Relaxed surfaces of Hf2Si3 (P-4m2)

Miller indices refer to the conventional cell with roughly a = 3.7 Å, c = 6.4 Å. A slab's termination, or an adsorbate's site, needn't be the most stable one. Unless it was free, the lattice is the bulk crystal's, which may come from another functional.

A (111) slab (12 Hf and 18 Si atoms), relaxed in r2SCAN:
30
Lattice="5.2008 0 0 2.6004 7.0224 0 0 0 28.3704" pbc="T T F"
Si 1.298 1.086 7.404
Hf 3.926 1.604 7.948
Si 5.194 6.179 8.069
Si 3.855 4.196 8.543
Hf 6.459 3.469 8.585
Si 6.445 6.945 9.969
Hf 1.284 0.705 10.173
Si 2.659 5.083 10.465
Hf 3.916 2.522 10.915
Si 1.332 3.218 11.228
Si 3.904 6.018 12.299
Hf 6.507 6.75 12.652
Si 5.22 4.158 12.971
Hf 1.306 1.522 13.341
Si 3.905 2.26 13.609
Si 6.506 5.044 14.761
Hf 3.906 5.782 15.029
Si 2.619 3.146 15.399
Hf 3.907 0.554 15.718
Si 1.304 1.287 16.071
Si 3.932 4.087 17.143
Hf 6.516 4.782 17.456
Si 5.26 2.221 17.905
Hf 3.884 6.6 18.198
Si 3.845 0.36 18.402
Si 1.255 3.109 19.828
Hf 3.858 3.835 19.785
Si 2.593 1.125 20.302
Hf 6.527 5.7 20.422
Si 3.898 6.218 20.967

A (001) slab (8 Hf and 12 Si atoms), relaxed in r2SCAN with the first 8 atoms held:
20
Lattice="3.6776 0 0 0 7.3551 0 0 0 26.5301" pbc="T T F"
Hf 1.839 0 11.735
Hf 1.839 3.678 11.735
Si 0 1.839 12.507
Si 0 5.516 12.507
Si 0 0 14.023
Si 0 3.678 14.023
Si 1.839 0 15.54
Si 1.839 3.678 15.54
Si 0 0.556 7.431
Si 0 3.121 7.431
Si 1.839 0.038 8.941
Si 1.839 3.64 8.941
Hf 0 5.516 9.693
Hf 0 1.839 9.896
Hf 0 1.839 16.252
Hf 0 5.516 16.253
Hf 1.839 0 18.307
Hf 1.839 3.677 18.307
Si 0 1.839 18.935
Si 0 5.516 18.933

A (110) slab (24 Hf and 36 Si atoms), relaxed in r2SCAN with the first 22 atoms held:
60
Lattice="8.3427 0 0 1.8583 8.1331 0 0 0 30.6025" pbc="T T F"
Si 0 0 12.701
Si 5.101 4.067 12.701
Si 6.347 0.071 14.001
Hf 4.122 1.624 14.001
Hf 0.978 2.443 14.001
Si 7.097 3.995 14.001
Si 3.104 4.138 14.001
Hf 9.223 5.69 14.001
Hf 6.079 6.51 14.001
Si 3.855 8.062 14.001
Si 6.722 2.033 15.301
Si 3.479 6.1 15.301
Hf 2.6 0.41 16.601
Si 8.718 1.962 16.601
Si 4.725 2.105 16.601
Hf 2.501 3.657 16.601
Hf 7.7 4.476 16.601
Si 5.476 6.028 16.601
Si 1.483 6.171 16.601
Hf 7.602 7.723 16.601
Si 0 0 17.902
Si 5.101 4.067 17.902
Si 0 0 8.075
Si 2.925 0.219 8.453
Si 7.276 7.914 8.453
Si 7.156 3.682 8.617
Si 3.045 4.451 8.617
Hf 1.254 2.365 8.879
Hf 4.621 2.368 8.932
Hf 5.58 5.765 8.932
Hf 8.947 5.769 8.879
Si 7.086 1.398 9.639
Si 3.115 6.735 9.639
Hf 2.616 0.426 11.381
Si 8.777 1.989 11.387
Hf 2.591 3.737 11.366
Hf 7.61 4.396 11.366
Si 1.424 6.144 11.387
Hf 7.585 7.707 11.381
Si 4.831 2.096 11.479
Si 5.37 6.037 11.479
Si 7.081 3.891 19.124
Si 3.12 4.243 19.124
Si 6.307 0.02 19.215
Hf 4.221 1.694 19.236
Hf 0.998 2.455 19.222
Hf 9.203 5.678 19.222
Hf 5.981 6.44 19.236
Si 3.894 8.113 19.215
Si 7.26 1.537 20.964
Si 2.941 6.597 20.964
Hf 2.585 0.696 21.723
Hf 3.338 3.977 21.67
Hf 6.863 4.156 21.67
Hf 7.617 7.437 21.723
Si 5.018 1.977 21.985
Si 5.183 6.156 21.985
Si 0.865 2.803 22.15
Si 9.336 5.33 22.15
Si 0 0 22.527

A (112) slab (24 Hf and 36 Si atoms), relaxed in r2SCAN:
60
Lattice="8.3427 0 0 0 10.4017 0 0 0 27.3424" pbc="T T F"
Si 7.122 2.641 7.435
Si 0.758 3.919 7.503
Si 0.865 9.096 7.489
Hf 1.037 1.258 8.089
Hf 0.981 6.524 8.185
Hf 2.587 3.988 9.35
Hf 2.616 9.159 9.372
Si 7.122 1.358 9.459
Si 5.183 5.096 9.503
Si 7.082 6.558 9.493
Si 5.195 10.318 9.493
Si 3.275 1.398 9.606
Si 3.259 6.566 9.592
Hf 7.728 3.946 9.912
Hf 7.758 9.11 9.877
Hf 0.891 1.263 11.241
Hf 0.916 6.478 11.263
Si 5.471 3.894 11.525
Si 5.48 9.098 11.515
Si 3.453 2.591 11.685
Si 1.428 3.865 11.733
Si 3.493 7.794 11.687
Si 1.435 9.075 11.749
Hf 6.077 1.282 11.977
Hf 6.082 6.472 12.003
Hf 7.568 3.869 13.271
Hf 7.563 9.074 13.255
Si 3.907 1.254 13.615
Si 3.889 6.458 13.6
Si 1.858 0.031 13.671
Si 8.152 1.254 13.727
Si 1.858 5.205 13.671
Si 8.171 6.458 13.743
Hf 4.492 3.869 14.071
Hf 4.496 9.074 14.087
Hf 5.977 6.472 15.34
Hf 5.983 1.282 15.365
Si 2.289 3.865 15.609
Si 2.281 9.075 15.594
Si 0.264 2.591 15.658
Si 0.224 7.794 15.656
Si 6.588 3.894 15.817
Si 6.579 9.098 15.827
Hf 2.826 1.263 16.101
Hf 2.801 6.478 16.079
Hf 4.331 3.946 17.43
Hf 4.302 9.11 17.466
Si 0.441 1.398 17.737
Si 6.876 5.096 17.84
Si 0.458 6.566 17.751
Si 4.978 6.558 17.849
Si 6.864 10.318 17.849
Si 4.938 1.358 17.883
Hf 1.13 3.988 17.992
Hf 1.101 9.159 17.971
Hf 2.735 6.524 19.157
Hf 2.679 1.258 19.253
Si 2.959 3.919 19.84
Si 4.938 2.641 19.908
Si 2.851 9.096 19.854

A (112) slab (12 Hf and 18 Si atoms), relaxed in r2SCAN with the first 13 atoms held:
30
Lattice="5.2008 0 0 0 8.3427 0 0 0 27.3424" pbc="T T F"
Si 2.6 3.479 11.638
Si 1.3 5.476 11.567
Si 1.3 1.483 11.709
Hf 3.901 6.079 12.048
Hf 1.3 7.602 13.262
Si 3.901 3.855 13.6
Si 0 1.858 13.671
Si 3.901 8.205 13.743
Hf 1.3 4.458 14.081
Hf 3.901 5.98 15.295
Si 1.3 2.233 15.633
Si 2.6 0.237 15.705
Si 1.3 6.584 15.776
Si 1.213 0.793 7.457
Hf 3.853 0.922 8.156
Hf 1.202 2.563 9.313
Si 3.816 7.054 9.513
Si 3.802 3.242 9.554
Si 0.073 5.17 9.555
Hf 1.247 7.732 9.892
Hf 3.899 0.909 11.243
Hf 3.907 2.819 16.098
Hf 1.261 4.327 17.396
Si 3.812 0.467 17.777
Si 3.831 4.975 17.841
Si 0.1 6.892 17.808
Hf 1.227 1.125 18.023
Hf 3.969 2.732 19.239
Si 1.353 2.969 19.848
Si 2.557 4.981 19.865

A (110) slab (24 Hf and 36 Si atoms), relaxed in r2SCAN with the first 20 atoms held:
60
Lattice="8.3427 0 0 1.8583 8.1331 0 0 0 29.3023" pbc="T T F"
Si 6.347 0.071 12.701
Hf 4.122 1.624 12.701
Hf 0.978 2.443 12.701
Si 7.097 3.995 12.701
Si 3.104 4.138 12.701
Hf 9.223 5.69 12.701
Hf 6.079 6.51 12.701
Si 3.855 8.062 12.701
Si 6.722 2.033 14.001
Si 3.479 6.1 14.001
Hf 2.6 0.41 15.301
Si 8.718 1.962 15.301
Si 4.725 2.105 15.301
Hf 2.501 3.657 15.301
Hf 7.7 4.476 15.301
Si 5.476 6.028 15.301
Si 1.483 6.171 15.301
Hf 7.602 7.723 15.301
Si 0 0 16.601
Si 5.101 4.067 16.601
Si 6.29 0.017 7.334
Si 7.15 4.045 7.338
Si 3.051 4.088 7.338
Si 3.911 8.116 7.334
Hf 4.115 1.641 7.635
Hf 0.989 2.429 7.636
Hf 9.212 5.704 7.636
Hf 6.086 6.492 7.635
Si 6.724 2.027 8.575
Si 3.477 6.106 8.575
Hf 2.599 0.435 10.086
Si 8.664 1.964 10.121
Si 4.78 2.103 10.119
Hf 2.504 3.632 10.089
Hf 7.697 4.501 10.089
Si 5.421 6.03 10.119
Si 1.537 6.169 10.121
Hf 7.602 7.698 10.086
Si 0 0 11.401
Si 5.101 4.067 11.395
Si 3.027 4.08 17.844
Si 7.174 4.053 17.844
Si 6.352 0.175 17.863
Hf 4.096 1.629 17.932
Hf 0.891 2.36 17.937
Hf 9.31 5.773 17.937
Hf 6.105 6.504 17.932
Si 3.849 7.958 17.863
Si 6.378 2.399 19.45
Si 3.823 5.734 19.45
Hf 2.448 3.495 20.349
Hf 7.753 4.638 20.349
Hf 2.185 0.2 20.44
Hf 8.016 7.933 20.44
Si 8.46 1.986 20.684
Si 5.101 4.067 20.747
Si 1.741 6.147 20.684
Si 4.335 1.726 20.881
Si 5.866 6.407 20.881
Si 0 0 22.077

A (212) slab (14 Hf and 21 Si atoms), relaxed in r2SCAN with the first 15 atoms held:
35
Lattice="7.4885 0 0 -1.806 8.0225 0 0 0 25.4222" pbc="T T F"
Hf 1.883 0.424 10.58
Si 5.197 4.542 10.824
Si 3.876 2.558 10.875
Si 1.652 2.901 11.661
Hf 4.966 7.018 11.906
Hf 0.077 5.075 12.048
Si 5.197 1.17 12.292
Si 2.07 7.209 12.344
Si -0.154 7.552 13.13
Hf 4.966 3.647 13.374
Hf 0.077 1.703 13.517
Si 2.07 3.838 13.812
Si 3.391 5.821 13.761
Si -0.154 4.18 14.598
Hf 4.966 0.275 14.843
Hf 1.128 1.251 7.779
Si 5.909 1.436 7.788
Si -0.285 3.458 7.838
Si 3.635 1.73 8.645
Hf -0.696 5.703 9.108
Hf 1.943 3.859 9.23
Si 3.953 5.856 9.308
Si 5.185 7.901 9.326
Si 1.7 6.359 10.105
Hf 6.782 2.368 10.393
Hf 5.772 6.363 15.082
Si 2.075 0.45 15.309
Si 3.345 2.465 15.369
Si -0.123 0.897 16.164
Hf 5.766 2.999 16.325
Hf 3.112 4.996 16.259
Si 0.19 4.998 16.84
Si 1.428 7.078 16.883
Hf 3.947 7.509 17.592
Si 5.381 5.332 17.666

A (311) slab (36 Hf and 54 Si atoms), relaxed in r2SCAN with the first 36 atoms held:
90
Lattice="10.4964 0 0 2.9541 14.6827 0 0 0 25.304" pbc="T T F"
Si 9.208 2.101 10.764
Si 10.685 9.443 10.764
Hf 9.341 5.029 10.935
Hf 10.818 12.37 10.935
Si 2.875 0.769 11.07
Si 4.352 8.11 11.07
Si 6.977 2.124 11.602
Si 8.454 9.465 11.602
Hf 1.988 5.206 11.738
Hf 3.465 12.547 11.738
Si 6.631 4.462 11.909
Si 8.108 11.804 11.909
Hf 5.287 0.048 12.08
Hf 6.764 7.389 12.08
Si 10.795 3.13 12.215
Si 12.272 10.471 12.215
Si 4.4 4.485 12.747
Si 5.877 11.826 12.747
Hf 8.43 0.225 12.883
Hf 9.907 7.566 12.883
Si 4.054 6.823 13.054
Si 5.531 14.164 13.054
Hf 2.71 2.409 13.224
Hf 4.187 9.75 13.224
Si 8.218 5.49 13.36
Si 9.695 12.832 13.36
Si 1.823 6.845 13.892
Si 3.3 14.187 13.892
Hf 5.853 2.586 14.028
Hf 7.33 9.927 14.028
Si 10.496 1.842 14.198
Si 11.973 9.184 14.198
Hf 10.63 4.769 14.369
Hf 12.107 12.111 14.369
Si 4.164 0.51 14.505
Si 5.641 7.851 14.505
Si 6.965 9.171 8.028
Si 5.775 2.409 8.068
Si 5.357 4.658 8.234
Si 11.35 10.914 8.343
Hf 11.055 5.569 8.538
Si 11.083 8.481 8.504
Si 6.762 12.332 8.518
Hf 12.808 13.039 8.503
Si 10.042 1.065 8.569
Hf 4.12 0.464 8.722
Si 9.367 3.387 8.652
Hf 5.363 7.329 8.788
Si 4.568 14.447 9.022
Si 3.085 4.785 9.107
Hf 8.831 10.712 9.114
Si 4.533 11.914 9.2
Hf 7.282 0.693 9.432
Si 2.671 7.187 9.414
Hf 8.598 7.74 9.592
Hf 2.883 9.953 9.833
Si 8.54 13.281 9.796
Hf 1.456 2.727 9.868
Si 6.959 5.545 9.851
Hf 4.58 2.916 10.515
Hf 6.063 10.149 10.52
Si 11.028 7.065 10.642
Si 12.524 14.415 10.628
Si 9.806 9.37 15.01
Si 8.179 1.814 15.201
Hf 3.341 5.002 15.211
Hf 4.781 12.275 15.158
Hf 8.057 7.258 15.433
Si 7.9 4.276 15.481
Hf 9.523 14.358 15.504
Si 3.071 10.222 15.579
Si 1.71 2.946 15.688
Si 9.199 11.758 16.038
Hf 11.275 7.325 16.245
Hf 12.824 14.622 16.256
Si 5.645 4.061 16.415
Si 5.55 6.427 16.496
Si 7.029 13.761 16.486
Hf 3.972 1.981 16.6
Hf 5.251 9.241 16.64
Si 6.806 11.337 16.613
Hf 9.868 3.015 16.86
Si 9.37 5.546 16.957
Si 11.153 12.743 17.042
Si 3.377 7.06 17.083
Hf 8.528 9.552 17.215
Si 4.751 13.941 17.402
Hf 3.041 11.815 17.592
Si 1.389 1.553 17.655
Si 2.513 9.14 17.666

A (100) slab (16 Hf and 24 Si atoms), relaxed in r2SCAN:
40
Lattice="6.5232 0 0 0 7.3551 0 0 0 29.7102" pbc="T T F"
Si 4.952 0 7.429
Hf 2.392 0 7.737
Si 0.017 0 9.155
Si 1.522 1.969 9.195
Si 6.371 3.678 9.192
Si 1.522 5.386 9.195
Hf 4.214 1.837 9.432
Hf 4.214 5.518 9.432
Hf 2.303 0 11.144
Si 5.085 0 11.165
Hf 2.288 3.678 11.179
Si 5.038 3.678 11.197
Si 1.521 1.832 12.999
Hf 4.234 1.825 13.011
Si 0.001 3.678 13.024
Si 1.521 5.523 12.999
Hf 4.234 5.53 13.011
Si 0.004 0 13.051
Hf 2.281 0 14.85
Si 4.993 3.678 14.843
Si 4.993 0 14.868
Hf 2.281 3.678 14.861
Si 0.001 0 16.687
Si 1.521 1.846 16.711
Hf 4.234 1.853 16.699
Si 0.004 3.678 16.659
Si 1.521 5.509 16.711
Hf 4.234 5.502 16.699
Hf 2.288 0 18.531
Si 5.038 0 18.513
Si 5.085 3.678 18.545
Hf 2.303 3.678 18.567
Hf 4.214 1.84 20.278
Hf 4.214 5.515 20.278
Si 6.371 0 20.518
Si 1.522 1.709 20.515
Si 1.522 5.646 20.515
Si 0.017 3.678 20.555
Hf 2.392 3.678 21.973
Si 4.952 3.678 22.281

A (113) slab (14 Hf and 21 Si atoms), relaxed in r2SCAN:
35
Lattice="5.2008 0 0 2.6004 10.1692 0 0 0 27.6863" pbc="T T F"
Si 1.225 0.489 7.571
Hf 3.87 0.446 8.298
Si 2.537 6.235 8.808
Si 6.463 8.172 9.167
Hf 3.87 8.768 9.627
Hf 1.223 1.783 9.78
Si 3.826 2.426 10.172
Si 5.371 4.305 10.378
Si 3.912 6.209 10.709
Hf 6.527 9.97 11.303
Hf 6.532 6.658 11.394
Si 1.328 0.163 11.871
Si 2.603 2.167 12.252
Si 1.301 4.162 12.485
Hf 3.947 7.851 12.893
Hf 3.924 4.678 13.036
Si 6.551 8.356 13.49
Si 5.203 0.195 13.843
Si 3.951 2.202 14.197
Hf 6.524 5.881 14.65
Hf 1.346 2.708 14.793
Si 3.902 6.397 15.201
Si 5.204 8.391 15.434
Si 1.328 0.227 15.815
Hf 3.932 3.9 16.292
Hf 3.926 0.589 16.384
Si 1.312 4.349 16.977
Si 2.77 6.253 17.309
Si 6.426 8.132 17.514
Hf 3.824 8.775 17.906
Hf 1.27 1.791 18.06
Si 3.863 2.387 18.52
Si 5.137 4.323 18.878
Hf 6.471 10.112 19.389
Si 3.825 10.07 20.115

A (321) slab (44 Hf and 66 Si atoms), relaxed in r2SCAN with the first 42 atoms held:
110
Lattice="10.4964 0 0 -0.3771 16.6812 0 0 0 26.085" pbc="T T F"
Si 5.452 1.37 11.146
Si 5.5 5.364 11.111
Si 5.263 9.71 11.146
Si 5.311 13.705 11.111
Hf 3.81 7.452 11.531
Hf 3.622 15.793 11.531
Hf 3.088 4.291 11.734
Hf 2.899 12.632 11.734
Si 7.731 5.039 11.884
Si 7.542 13.38 11.884
Si 1.635 2.034 12.119
Si 1.446 10.374 12.119
Si 1.398 6.38 12.154
Si 1.209 14.72 12.154
Hf -0.055 4.122 12.539
Hf -0.244 12.463 12.539
Hf 9.719 0.961 12.742
Hf 9.53 9.302 12.742
Si 3.865 1.709 12.892
Si 3.677 10.05 12.892
Si 8.077 7.044 13.126
Si 7.888 15.384 13.126
Si 8.029 3.049 13.162
Si 7.84 11.39 13.162
Hf 6.576 0.792 13.546
Hf 6.387 9.132 13.546
Hf 5.665 5.971 13.749
Hf 5.476 14.312 13.749
Si 10.308 6.719 13.9
Si 10.119 15.06 13.9
Si 4.212 3.713 14.134
Si 4.023 12.054 14.134
Si 3.975 8.06 14.169
Si 3.786 16.4 14.169
Hf 2.522 5.802 14.554
Hf 2.333 14.142 14.554
Hf 1.799 2.641 14.757
Hf 1.611 10.981 14.757
Si 6.442 3.389 14.908
Si 6.254 11.729 14.908
Si 0.346 0.383 15.142
Si 0.158 8.724 15.142
Si 6.907 7.195 7.782
Hf 8.266 1.232 7.936
Hf 8.259 4.816 7.947
Hf 8.06 9.704 7.886
Si 6.612 15.518 7.893
Si 9.303 7.353 7.983
Si 6.356 3.103 8.075
Si 6.222 11.603 8.178
Si 2.659 1.73 8.536
Si 2.529 10.029 8.517
Hf 5.242 0.689 8.644
Si 2.913 7.532 8.622
Hf 5.121 8.985 8.623
Si 8.837 15.215 8.611
Si 2.505 4.25 8.725
Hf 4.873 5.682 8.656
Si 2.346 12.465 8.715
Hf 4.514 14.027 8.713
Si 2.676 15.934 8.68
Si 4.449 3.074 9.6
Hf 0.854 6.149 9.593
Si 4.345 11.39 9.59
Hf 0.792 14.351 9.625
Hf 0.476 2.763 9.719
Hf 0.348 11.095 9.81
Si 9.578 8.693 9.973
Si 8.964 13.07 10.004
Si 9.684 0.37 10.051
Si 9.246 4.768 10.235
Si 1.525 8.709 10.344
Si 1.618 0.344 10.368
Hf 7.835 2.464 10.542
Hf 7.181 7.514 10.576
Hf 7.701 10.722 10.57
Hf 6.847 15.945 10.673
Si -0.121 13.034 15.131
Si 0.012 4.734 15.167
Hf 9.099 2.446 15.544
Hf 8.968 10.797 15.594
Hf 8.2 7.588 15.806
Hf 8.079 15.876 15.768
Si 2.379 8.372 15.966
Si 6.505 9.742 16.125
Si 6.614 5.357 16.339
Si 6.571 13.699 16.347
Si 6.844 1.215 16.363
Si 4.413 1.665 16.426
Hf 4.776 15.78 16.435
Hf 5.08 7.555 16.518
Hf 4.14 4.291 16.715
Hf 4.178 12.512 16.716
Si 2.586 0.064 16.876
Si 8.906 13.332 17.058
Si 8.801 5.04 17.15
Si 2.698 6.467 17.366
Si 2.749 10.33 17.367
Hf 0.975 12.438 17.477
Si 2.672 14.467 17.487
Hf 0.926 4.503 17.574
Hf 0.294 1.096 17.676
Hf 0.317 9.147 17.686
Si 2.525 2.471 17.759
Si 0.062 15.059 17.757
Si 5.069 10.02 18.025
Si 9.116 3.025 18.245
Si 9.325 7.042 18.327
Hf 7.621 9.118 18.356
Si 9.228 11.202 18.378
